Relaxed structures: Fd-3m YRh2(100) on Pnnm CrB4(101)

1 cell of YRh2(100) on 1 of CrB4(101), with [01-1] along [010]; the film is strained by +4.0% and +3.0% in the plane and −4.3% along its normal. The learned potential PET-MAD placed the film on the substrate, for up to three pairs of terminations. DFT then relaxed up to 6 Å on each side of the interface, with the rest of the substrate held and the rest of the film rigid, and the same atoms of each slab alone.

The interface (40 B, 10 Cr, 14 Rh and 7 Y atoms), relaxed in r2SCAN+rVV10:
71
Lattice="5.4516 0 0 0 5.4993 0 0 0 38.4" pbc="T T F"
B 4.511 2.125 7.466
B 3.671 4.875 7.468
B 0.681 2.382 7.633
B 2.052 5.134 7.635
Cr 0 0.33 7.946
Cr 2.732 3.079 7.943
B 3.453 0.982 8.148
B 4.728 3.733 8.147
B 1.755 1.247 8.313
B 0.976 3.998 8.315
B 4.465 0.709 9.715
B 3.715 3.457 9.714
B 0.707 1 9.884
B 2.022 3.751 9.886
Cr 2.728 1.657 10.299
Cr 5.451 4.406 10.3
B 4.739 2.298 10.68
B 3.438 5.049 10.679
B 0.983 2.567 10.829
B 1.743 5.315 10.829
B 3.708 2.036 12.15
B 4.47 4.786 12.15
B 2.009 2.287 12.301
B 0.717 5.036 12.301
Cr 2.726 0.194 12.699
Cr 0 2.944 12.699
B 4.734 0.851 13.096
B 3.443 3.601 13.096
B 0.982 1.102 13.247
B 1.744 3.852 13.247
B 3.705 0.578 14.587
B 4.467 3.314 14.589
B 2.008 0.824 14.735
B 0.721 3.562 14.731
Cr 0.003 1.485 15.128
Cr 2.725 4.221 15.102
B 3.445 2.141 15.549
B 4.732 4.893 15.497
B 0.981 5.143 15.647
B 1.747 2.398 15.708
B 3.693 4.639 17.006
B 4.471 1.855 17.107
B 1.999 4.864 17.147
B 0.754 2.073 17.234
Cr 0.011 0.034 17.45
Cr 2.732 2.803 17.562
B 4.726 3.495 17.836
B 3.456 0.676 17.966
B 0.93 3.708 17.999
B 1.779 0.904 18.117
Rh 4.081 4.675 19.551
Rh 1.396 4.835 19.675
Y 5.394 1.943 19.958
Rh 2.835 0.651 21.366
Rh 2.763 3.331 21.359
Y 0.024 4.699 22.129
Rh 1.398 1.962 23.102
Rh 4.172 1.974 23.119
Y 2.771 4.72 23.959
Rh 0.063 0.601 24.897
Rh 0.056 3.347 24.896
Y 2.787 1.975 25.789
Rh 1.441 4.723 26.699
Rh 4.135 4.726 26.701
Y 0.061 1.977 27.558
Rh 2.789 3.334 28.55
Rh 2.788 0.606 28.554
Y 0.062 4.726 29.219
Rh 1.327 1.969 30.245
Rh 4.252 1.972 30.243
Y 2.786 4.713 30.985

The strained slab of Fd-3m YRh2(100) alone (14 Rh and 7 Y atoms), relaxed in r2SCAN+rVV10:
21
Lattice="5.4516 0 0 0 5.4993 0 0 0 25.6" pbc="T T F"
Rh 1.382 4.77 7.135
Rh 4.193 4.77 7.136
Y 0.061 2.021 7.696
Rh 2.786 0.657 8.812
Rh 2.787 3.384 8.812
Y 0.061 4.77 9.579
Rh 1.363 2.021 10.51
Rh 4.21 2.02 10.509
Y 2.786 4.771 11.403
Rh 0.062 0.648 12.353
Rh 0.056 3.394 12.353
Y 2.786 2.022 13.246
Rh 1.441 4.77 14.156
Rh 4.134 4.772 14.158
Y 0.06 2.023 15.015
Rh 2.787 0.653 16.01
Rh 2.788 3.381 16.006
Y 0.062 4.773 16.675
Rh 1.326 2.016 17.702
Rh 4.251 2.019 17.7
Y 2.786 4.76 18.442

The interface (40 B, 10 Cr, 14 Rh and 7 Y atoms), relaxed in r2SCAN+rVV10:
71
Lattice="5.4516 0 0 0 5.4993 0 0 0 38.4" pbc="T T F"
B 4.511 2.125 7.665
B 3.671 4.875 7.668
B 0.681 2.382 7.832
B 2.052 5.134 7.834
Cr 0 0.33 8.145
Cr 2.732 3.079 8.143
B 3.453 0.982 8.348
B 4.728 3.733 8.347
B 1.755 1.247 8.513
B 0.976 3.998 8.514
B 4.465 0.709 9.915
B 3.715 3.457 9.914
B 0.707 1 10.084
B 2.022 3.751 10.086
Cr 2.728 1.657 10.498
Cr 5.451 4.406 10.499
B 4.739 2.298 10.88
B 3.438 5.049 10.879
B 0.983 2.567 11.029
B 1.743 5.315 11.028
B 3.708 2.036 12.349
B 4.47 4.786 12.349
B 2.009 2.287 12.501
B 0.717 5.036 12.501
Cr 2.726 0.194 12.898
Cr 0 2.944 12.898
B 4.734 0.851 13.295
B 3.443 3.601 13.295
B 0.982 1.102 13.447
B 1.744 3.852 13.447
B 3.703 0.574 14.784
B 4.467 3.314 14.785
B 2.006 0.813 14.931
B 0.721 3.558 14.926
Cr 0.002 1.48 15.342
Cr 2.723 4.223 15.313
B 4.728 4.886 15.697
B 3.452 2.144 15.751
B 1.755 2.391 15.897
B 0.979 5.133 15.853
B 3.671 4.64 17.205
B 4.474 1.866 17.262
B 0.781 2.032 17.358
B 1.983 4.848 17.383
Cr 5.447 0.01 17.657
Cr 2.718 2.775 17.811
B 4.68 3.557 18.062
B 3.457 0.658 18.184
B 0.92 3.715 18.237
B 1.789 0.873 18.362
Y 5.309 1.891 19.763
Rh 4.03 4.633 19.925
Rh 1.334 4.735 20.075
Y 2.591 1.885 21.169
Rh 5.321 0.465 22.046
Rh 5.372 3.357 22.051
Y 2.652 4.641 22.88
Rh 1.27 1.894 23.777
Rh 3.978 1.915 23.777
Y 5.358 4.656 24.697
Rh 2.635 0.532 25.587
Rh 2.629 3.278 25.587
Y 5.361 1.906 26.516
Rh 1.316 4.656 27.415
Rh 3.966 4.651 27.405
Y 2.637 1.905 28.285
Rh 5.359 0.498 29.175
Rh 5.362 3.306 29.17
Y 2.64 4.656 30.172
Rh 1.361 1.901 30.781
Rh 3.921 1.905 30.785

The strained slab of Fd-3m YRh2(100) alone (14 Rh and 7 Y atoms), relaxed in r2SCAN+rVV10:
21
Lattice="5.4516 0 0 0 5.4993 0 0 0 25.6" pbc="T T F"
Y 5.394 1.426 7.097
Rh 1.403 4.694 7.928
Rh 3.929 4.695 7.929
Y 2.669 1.926 8.915
Rh 5.393 3.178 9.523
Rh 5.391 0.45 9.734
Y 2.663 4.685 10.602
Rh 1.306 1.933 11.467
Rh 4.028 1.936 11.469
Y 5.39 4.665 12.379
Rh 2.667 0.541 13.269
Rh 2.661 3.287 13.269
Y 5.394 1.915 14.198
Rh 1.348 4.665 15.097
Rh 3.998 4.661 15.087
Y 2.669 1.915 15.967
Rh 5.391 0.507 16.857
Rh 5.394 3.315 16.852
Y 2.672 4.665 17.854
Rh 1.393 1.91 18.463
Rh 3.953 1.914 18.467

The interface (40 B, 10 Cr, 14 Rh and 7 Y atoms), relaxed in r2SCAN+rVV10:
71
Lattice="5.4516 0 0 0 5.4993 0 0 0 38.4" pbc="T T F"
B 4.511 2.125 7.327
B 3.671 4.875 7.329
B 0.681 2.382 7.494
B 2.052 5.134 7.496
Cr 0 0.33 7.807
Cr 2.732 3.079 7.804
B 3.453 0.982 8.009
B 4.728 3.733 8.008
B 1.755 1.247 8.174
B 0.976 3.998 8.176
B 4.465 0.709 9.576
B 3.715 3.457 9.575
B 0.707 1 9.745
B 2.022 3.751 9.747
Cr 2.728 1.657 10.16
Cr 5.451 4.406 10.161
B 4.739 2.298 10.541
B 3.438 5.049 10.54
B 0.983 2.567 10.69
B 1.743 5.315 10.69
B 3.708 2.036 12.011
B 4.47 4.786 12.011
B 2.009 2.287 12.162
B 0.717 5.036 12.162
Cr 2.726 0.194 12.56
Cr 0 2.944 12.56
B 4.734 0.851 12.957
B 3.443 3.601 12.957
B 0.982 1.102 13.108
B 1.744 3.852 13.108
B 3.71 0.564 14.443
B 4.461 3.308 14.444
B 2.011 0.828 14.597
B 0.715 3.571 14.6
Cr 5.45 1.482 14.975
Cr 2.723 4.219 14.976
B 3.426 2.122 15.397
B 4.747 4.867 15.357
B 1.003 5.153 15.547
B 1.732 2.403 15.598
B 4.475 1.858 16.934
B 3.726 4.603 16.904
B 0.683 2.175 17.054
B 2.052 4.835 17.055
Cr 0.01 0.066 17.291
Cr 2.738 2.806 17.438
B 4.836 3.435 17.584
B 3.444 0.662 17.651
B 0.996 3.835 18.117
Rh 1.726 0.791 18.79
B 1.684 2.85 19.37
Y 4.262 4.77 19.784
Rh 3.158 2.208 20.637
Rh 0.34 2.124 20.761
Y 1.594 4.896 21.575
Rh 4.346 0.727 22.51
Rh 4.389 3.489 22.555
Y 1.675 2.142 23.343
Rh 0.293 4.904 24.305
Rh 2.997 4.893 24.287
Y 4.389 2.146 25.208
Rh 1.66 0.768 26.098
Rh 1.666 3.521 26.098
Y 4.314 4.897 27.005
Rh 0.33 2.142 27.944
Rh 3.033 2.139 27.933
Y 1.531 4.892 28.741
Rh 4.358 0.716 29.651
Rh 4.359 3.561 29.654
Y 1.67 2.142 30.555
Rh 2.682 4.886 31.113

The strained slab of Fd-3m YRh2(100) alone (14 Rh and 7 Y atoms), relaxed in r2SCAN+rVV10:
21
Lattice="5.4516 0 0 0 5.4993 0 0 0 25.6" pbc="T T F"
Rh 1.656 0.344 6.877
Y 4.371 4.881 7.406
Rh 0.33 2.053 8.354
Rh 2.967 2.055 8.359
Y 1.645 4.704 9.223
Rh 4.377 3.523 10.035
Rh 4.377 0.737 10.102
Y 1.652 2.017 10.967
Rh 0.276 4.833 11.913
Rh 3.013 4.836 11.893
Y 4.383 2.089 12.797
Rh 1.654 0.711 13.687
Rh 1.661 3.464 13.688
Y 4.308 4.84 14.594
Rh 0.325 2.085 15.533
Rh 3.028 2.082 15.522
Y 1.526 4.835 16.33
Rh 4.353 0.659 17.24
Rh 4.353 3.505 17.244
Y 1.665 2.086 18.144
Rh 2.676 4.83 18.703
